Relaxed structures: Pm-3m NbIr3(110) on I4/m Hf5Te4(110)

4 cells of NbIr3(110) on 3 of Hf5Te4(110), with [1-1-2] along [1-13]; the film is strained by +2.9% and −3.0% in the plane and +0.6% along its normal. The learned potential PET-MAD placed the film on the substrate, for up to three pairs of terminations. DFT then relaxed up to 6 Å on each side of the interface, with the rest of the substrate held and the rest of the film rigid, and the same atoms of each slab alone.

The interface (30 Hf, 60 Ir, 20 Nb and 24 Te atoms), relaxed in r2SCAN+rVV10:
134
Lattice="5.6602 7.5406 0 -5.6602 7.5406 0 0 0 40.32" pbc="T T F"
Te -1.888 5.839 6.726
Te 1.885 5.839 6.726
Te -0.001 13.38 6.726
Hf -3.777 7.97 7.144
Hf -0.004 7.97 7.144
Hf 3.769 7.97 7.144
Te 0 2.562 7.445
Te -1.887 10.103 7.445
Te 1.886 10.103 7.445
Hf -3.774 5.094 8.828
Hf 0 5.094 8.828
Hf 3.773 5.094 8.828
Hf -1.891 7.534 9.337
Hf 1.883 7.534 9.337
Hf 5.656 7.534 9.337
Hf -3.773 9.966 9.696
Hf 0 9.966 9.696
Hf 3.774 9.966 9.696
Te -1.887 5.004 11.049
Te 1.887 5.004 11.049
Te 0 12.544 11.049
Hf -3.773 7.104 11.715
Hf 0 7.104 11.715
Hf 3.774 7.104 11.715
Te 0 1.761 11.824
Te -1.887 9.302 11.824
Te 1.887 9.302 11.824
Te -3.773 5.779 14.291
Te 0 5.779 14.291
Te 3.773 5.779 14.291
Hf 0 0.436 14.4
Hf -1.887 7.977 14.4
Hf 1.887 7.977 14.4
Te 1.887 2.545 14.926
Te -1.859 2.57 14.952
Te -0.027 10.111 14.952
Hf 1.887 5.094 16.389
Hf -1.881 5.159 16.483
Hf -0.005 12.699 16.483
Hf 0.049 7.553 16.824
Hf 3.725 7.553 16.824
Hf -3.773 7.51 16.88
Hf 1.887 10.192 17.047
Hf 0.057 2.5 17.117
Hf -1.943 10.041 17.116
Te 0.101 4.987 18.613
Te 3.673 4.987 18.613
Te -3.773 5.157 18.877
Te 0.049 9.513 19.01
Te 3.725 9.513 19.01
Te -3.773 9.195 19.23
Hf -1.586 7.105 19.631
Hf -0.299 14.646 19.631
Hf 1.887 7.151 19.831
Ir 0.431 5.301 21.305
Ir 3.343 5.301 21.305
Ir -2.409 5.246 21.398
Ir 0.452 8.942 21.436
Ir 3.322 8.942 21.436
Ir 0.523 12.787 21.398
Ir 0.491 1.448 21.464
Ir -2.377 8.989 21.464
Nb -0.943 3.365 22.675
Nb -0.974 7.087 22.703
Ir 1.887 7.093 22.711
Nb 4.748 7.087 22.703
Nb -0.942 10.905 22.675
Ir 1.887 3.396 22.751
Ir -3.773 7.107 22.78
Ir 1.887 10.834 22.775
Ir 0.471 1.469 24.139
Ir -2.363 5.213 24.134
Ir 0.457 5.232 24.106
Ir 3.317 5.232 24.106
Ir -2.356 9.009 24.14
Ir 0.461 8.981 24.135
Ir 3.314 8.981 24.135
Ir 0.478 12.753 24.134
Nb 1.888 3.352 25.436
Nb 1.887 10.866 25.447
Ir -0.948 3.336 25.481
Nb -3.773 7.113 25.455
Ir -0.945 7.11 25.494
Nb 1.888 7.106 25.468
Ir 4.72 7.11 25.494
Ir -0.938 10.877 25.481
Ir 0.473 1.454 26.864
Ir -2.358 5.223 26.866
Ir 0.473 5.224 26.864
Ir 3.303 5.223 26.866
Ir -2.358 8.993 26.866
Ir 0.473 8.994 26.864
Ir 3.303 8.993 26.866
Ir 0.473 12.764 26.864
Nb -0.942 3.338 28.248
Ir 1.888 3.339 28.247
Ir -3.772 7.109 28.247
Nb -0.942 7.108 28.248
Ir 1.888 7.11 28.247
Nb 4.718 7.108 28.248
Nb -0.942 10.879 28.248
Ir 1.888 10.88 28.247
Ir 0.47 1.452 29.63
Ir -2.354 5.222 29.63
Ir 0.47 5.223 29.63
Ir 3.306 5.222 29.63
Ir -2.354 8.992 29.63
Ir 0.47 8.993 29.63
Ir 3.306 8.992 29.63
Ir 0.47 12.763 29.63
Ir -0.941 3.338 31.025
Nb 1.887 3.337 31.011
Nb -3.773 7.108 31.011
Ir -0.941 7.109 31.025
Nb 1.887 7.108 31.011
Ir 4.719 7.109 31.025
Ir -0.941 10.879 31.025
Nb 1.887 10.878 31.011
Ir -2.327 5.221 32.447
Ir 3.333 5.221 32.447
Ir -2.327 8.991 32.447
Ir 3.333 8.991 32.447
Ir 0.442 1.451 32.453
Ir 0.442 5.221 32.453
Ir 0.442 8.992 32.453
Ir 0.442 12.762 32.453
Nb -0.943 3.336 33.634
Ir 1.89 3.336 33.622
Ir -3.77 7.106 33.622
Nb -0.943 7.106 33.634
Ir 1.89 7.106 33.622
Nb 4.717 7.106 33.634
Nb -0.943 10.877 33.634
Ir 1.89 10.877 33.622

The strained slab of Pm-3m NbIr3(110) alone (60 Ir and 20 Nb atoms), relaxed in r2SCAN+rVV10:
80
Lattice="5.6602 7.5406 0 -5.6602 7.5406 0 0 0 25.6" pbc="T T F"
Ir 0.433 1.462 6.716
Ir -2.318 5.232 6.716
Ir 0.433 5.232 6.716
Ir 3.342 5.232 6.716
Ir -2.318 9.003 6.716
Ir 0.433 9.003 6.716
Ir 3.342 9.003 6.716
Ir 0.433 12.773 6.716
Nb -0.943 3.347 7.914
Nb -0.943 7.118 7.914
Nb 4.717 7.117 7.914
Nb -0.943 10.888 7.914
Ir 1.887 3.347 7.982
Ir -3.773 7.118 7.982
Ir 1.887 7.118 7.982
Ir 1.887 10.888 7.982
Ir 0.477 1.462 9.389
Ir -2.363 5.232 9.389
Ir 0.477 5.232 9.389
Ir 3.298 5.232 9.389
Ir -2.362 9.003 9.389
Ir 0.477 9.003 9.389
Ir 3.298 9.003 9.389
Ir 0.477 12.773 9.389
Ir -0.943 3.347 10.747
Nb 1.887 3.347 10.712
Nb -3.773 7.118 10.712
Ir -0.943 7.118 10.747
Nb 1.888 7.117 10.712
Ir 4.717 7.118 10.747
Ir -0.943 10.888 10.747
Nb 1.887 10.888 10.712
Ir 0.473 1.462 12.11
Ir -2.358 5.232 12.112
Ir 0.473 5.233 12.11
Ir 3.302 5.232 12.112
Ir -2.358 9.002 12.112
Ir 0.473 9.003 12.11
Ir 3.302 9.002 12.112
Ir 0.473 12.773 12.11
Nb -0.943 3.347 13.494
Ir 1.888 3.348 13.493
Ir -3.773 7.118 13.493
Nb -0.943 7.117 13.494
Ir 1.888 7.118 13.493
Nb 4.718 7.117 13.494
Nb -0.943 10.887 13.494
Ir 1.888 10.889 13.493
Ir 0.469 1.461 14.876
Ir -2.354 5.231 14.876
Ir 0.47 5.231 14.876
Ir 3.306 5.231 14.876
Ir -2.354 9.001 14.876
Ir 0.469 9.002 14.876
Ir 3.306 9.001 14.876
Ir 0.469 12.772 14.876
Ir -0.941 3.347 16.271
Nb 1.887 3.346 16.256
Nb -3.773 7.117 16.256
Ir -0.941 7.117 16.271
Nb 1.887 7.117 16.256
Ir 4.719 7.117 16.271
Ir -0.941 10.888 16.271
Nb 1.887 10.887 16.256
Ir 0.442 1.46 17.698
Ir -2.327 5.23 17.693
Ir 0.442 5.23 17.698
Ir 3.333 5.23 17.693
Ir -2.327 9 17.693
Ir 0.442 9 17.698
Ir 3.333 9 17.693
Ir 0.442 12.771 17.698
Nb -0.943 3.345 18.88
Ir 1.89 3.345 18.868
Ir -3.77 7.115 18.868
Nb -0.943 7.115 18.88
Ir 1.89 7.115 18.868
Nb 4.717 7.115 18.88
Nb -0.943 10.886 18.88
Ir 1.89 10.886 18.868

The interface (30 Hf, 60 Ir, 20 Nb and 24 Te atoms), relaxed in r2SCAN+rVV10:
134
Lattice="5.6602 7.5406 0 -5.6602 7.5406 0 0 0 40.32" pbc="T T F"
Te -1.888 5.839 6.654
Te 1.885 5.839 6.654
Te -0.001 13.38 6.654
Hf -3.777 7.97 7.073
Hf -0.004 7.97 7.073
Hf 3.769 7.97 7.073
Te 0 2.562 7.373
Te -1.887 10.103 7.373
Te 1.886 10.103 7.373
Hf -3.774 5.094 8.757
Hf 0 5.094 8.757
Hf 3.773 5.094 8.757
Hf -1.891 7.534 9.265
Hf 1.883 7.534 9.265
Hf 5.656 7.534 9.265
Hf -3.773 9.966 9.624
Hf 0 9.966 9.624
Hf 3.774 9.966 9.624
Te -1.887 5.004 10.977
Te 1.887 5.004 10.977
Te 0 12.544 10.977
Hf -3.773 7.104 11.643
Hf 0 7.104 11.643
Hf 3.774 7.104 11.643
Te 0 1.761 11.752
Te -1.887 9.302 11.752
Te 1.887 9.302 11.752
Te -3.773 5.779 14.219
Te 0 5.779 14.219
Te 3.773 5.779 14.219
Hf 0 0.436 14.328
Hf -1.887 7.977 14.328
Hf 1.887 7.977 14.328
Te 1.876 2.55 14.866
Te -1.861 2.575 14.906
Te -0.032 10.11 14.89
Hf 1.882 5.107 16.322
Hf -1.894 5.178 16.404
Hf -0.024 12.673 16.371
Hf 0.037 7.559 16.711
Hf -3.837 7.531 16.766
Hf 3.741 7.563 16.77
Hf 1.882 10.188 17.005
Hf 0.051 2.556 17.084
Hf -1.97 10.013 17.062
Te 0.079 5.133 18.539
Te -1.958 12.465 18.558
Te -3.853 5.178 18.716
Te 0.036 9.36 18.953
Te 3.742 9.582 19.007
Te -3.804 9.144 19.169
Hf 5.265 7.126 19.438
Hf 2.082 7.134 19.647
Hf -1.735 7.061 19.835
Ir 3.311 5.254 21.322
Ir -2.368 5.14 21.515
Nb 0.425 5.19 21.491
Ir 3.294 8.965 21.453
Ir -2.366 9.092 21.509
Nb 0.538 12.684 21.526
Nb 0.458 1.544 21.62
Nb 0.434 9.039 21.619
Ir 4.769 7.083 22.639
Ir -3.785 7.104 22.707
Ir -0.966 7.109 22.703
Ir 1.847 7.088 22.667
Ir -0.956 3.352 22.813
Ir 1.901 3.424 22.779
Ir 1.895 10.843 22.822
Ir -0.966 10.912 22.793
Ir 0.472 1.456 24.203
Nb -2.378 5.248 24.218
Ir 0.443 5.25 24.182
Nb 3.291 5.267 24.171
Nb -2.375 8.994 24.206
Ir 0.445 8.979 24.224
Nb 3.293 8.962 24.184
Ir 0.468 12.774 24.183
Ir -0.964 3.342 25.567
Ir 1.874 3.361 25.561
Ir -3.796 7.115 25.567
Ir -0.958 7.114 25.573
Ir 1.864 7.109 25.563
Ir 4.709 7.112 25.556
Ir -0.962 10.892 25.564
Ir 1.875 10.873 25.573
Nb 0.456 1.459 26.957
Ir -2.374 5.231 26.957
Nb 0.456 5.229 26.957
Ir 3.286 5.231 26.957
Ir -2.374 9.001 26.957
Nb 0.456 9 26.957
Ir 3.286 9.001 26.957
Nb 0.456 12.77 26.957
Ir -0.959 3.345 28.339
Ir 1.871 3.344 28.341
Ir -3.789 7.115 28.341
Ir -0.959 7.115 28.339
Ir 1.871 7.115 28.341
Ir 4.701 7.115 28.339
Ir -0.959 10.886 28.339
Ir 1.871 10.885 28.341
Ir 0.456 1.46 29.702
Nb -2.374 5.231 29.738
Ir 0.457 5.23 29.702
Nb 3.286 5.231 29.738
Nb -2.374 9.001 29.738
Ir 0.456 9.001 29.702
Nb 3.286 9.001 29.738
Ir 0.457 12.771 29.702
Ir -0.957 3.343 31.077
Ir 1.871 3.345 31.079
Ir -3.789 7.115 31.079
Ir -0.957 7.113 31.077
Ir 1.871 7.115 31.079
Ir 4.703 7.113 31.077
Ir -0.957 10.883 31.077
Ir 1.871 10.885 31.079
Ir -2.371 5.23 32.443
Ir 3.29 5.23 32.443
Ir -2.371 9 32.443
Ir 3.29 9 32.443
Nb 0.459 1.46 32.564
Nb 0.459 5.231 32.564
Nb 0.459 9.001 32.564
Nb 0.459 12.771 32.564
Ir -0.941 3.345 33.73
Ir 1.864 3.343 33.733
Ir -3.797 7.113 33.733
Ir -0.941 7.115 33.73
Ir 1.864 7.113 33.733
Ir 4.719 7.115 33.73
Ir -0.941 10.885 33.73
Ir 1.864 10.883 33.733

The strained slab of Pm-3m NbIr3(110) alone (60 Ir and 20 Nb atoms), relaxed in r2SCAN+rVV10:
80
Lattice="5.6602 7.5406 0 -5.6602 7.5406 0 0 0 25.6" pbc="T T F"
Nb 0.397 1.478 6.727
Ir -2.433 5.248 6.718
Nb 0.397 5.248 6.727
Ir 3.227 5.248 6.718
Ir -2.433 9.018 6.718
Nb 0.397 9.018 6.727
Ir 3.227 9.018 6.718
Nb 0.397 12.788 6.727
Ir -1.002 3.363 7.859
Ir 1.796 3.363 7.859
Ir -3.864 7.133 7.859
Ir -1.002 7.133 7.859
Ir 1.796 7.133 7.859
Ir 4.658 7.133 7.859
Ir -1.002 10.903 7.859
Ir 1.796 10.903 7.859
Ir 0.397 1.478 9.301
Ir 0.397 5.248 9.301
Ir 0.397 9.018 9.301
Ir 0.397 12.789 9.301
Nb -2.433 5.248 9.361
Nb 3.227 5.248 9.361
Nb -2.433 9.018 9.361
Nb 3.227 9.018 9.361
Ir -1.01 3.363 10.716
Ir 1.804 3.363 10.716
Ir -3.856 7.133 10.716
Ir -1.01 7.133 10.716
Ir 1.804 7.133 10.716
Ir 4.65 7.133 10.716
Ir -1.01 10.903 10.716
Ir 1.804 10.903 10.716
Nb 0.397 1.477 12.107
Ir -2.433 5.248 12.106
Nb 0.397 5.247 12.107
Ir 3.227 5.248 12.106
Ir -2.433 9.019 12.106
Nb 0.397 9.018 12.107
Ir 3.227 9.019 12.106
Nb 0.397 12.788 12.107
Ir -1.018 3.363 13.488
Ir 1.812 3.362 13.49
Ir -3.848 7.132 13.49
Ir -1.018 7.133 13.488
Ir 1.812 7.132 13.49
Ir 4.642 7.133 13.488
Ir -1.018 10.903 13.488
Ir 1.812 10.903 13.49
Ir 0.398 1.478 14.852
Nb -2.433 5.249 14.887
Ir 0.398 5.248 14.852
Nb 3.227 5.249 14.887
Nb -2.433 9.019 14.887
Ir 0.398 9.018 14.852
Nb 3.227 9.019 14.887
Ir 0.398 12.789 14.852
Ir -1.016 3.361 16.227
Ir 1.812 3.362 16.228
Ir -3.848 7.133 16.228
Ir -1.016 7.131 16.227
Ir 1.812 7.133 16.228
Ir 4.644 7.131 16.227
Ir -1.016 10.901 16.227
Ir 1.812 10.903 16.228
Ir -2.429 5.248 17.592
Ir 3.231 5.248 17.592
Ir -2.429 9.018 17.592
Ir 3.231 9.018 17.592
Nb 0.4 1.478 17.713
Nb 0.4 5.248 17.713
Nb 0.4 9.019 17.713
Nb 0.4 12.789 17.713
Ir -1 3.362 18.879
Ir 1.805 3.361 18.882
Ir -3.855 7.131 18.882
Ir -1 7.133 18.879
Ir 1.805 7.131 18.882
Ir 4.66 7.133 18.879
Ir -1 10.903 18.879
Ir 1.805 10.901 18.882
